Relaxed surfaces of Ba2NbO4 (I4/mmm)

Miller indices refer to the conventional cell with roughly a = 4.2 Å, c = 13.5 Å. A slab's termination, or an adsorbate's site, needn't be the most stable one. Unless it was free, the lattice is the bulk crystal's, which may come from another functional.

A (001) slab (4 Ba, 2 Nb and 8 O atoms), relaxed in r2SCAN+rVV10:
14
Lattice="4.0741 0 0 0 4.0741 0 0 0 26.6707" pbc="T T F"
Ba 0 0 7.986
O 2.037 2.037 8.011
O 2.037 0 9.988
O 0 2.037 9.988
Nb 2.037 2.037 9.984
Ba 0 0 11.956
O 2.037 2.037 12.047
O 0 0 14.624
Ba 2.037 2.037 14.715
Nb 0 0 16.687
O 2.037 0 16.683
O 0 2.037 16.683
O 0 0 18.66
Ba 2.037 2.037 18.685
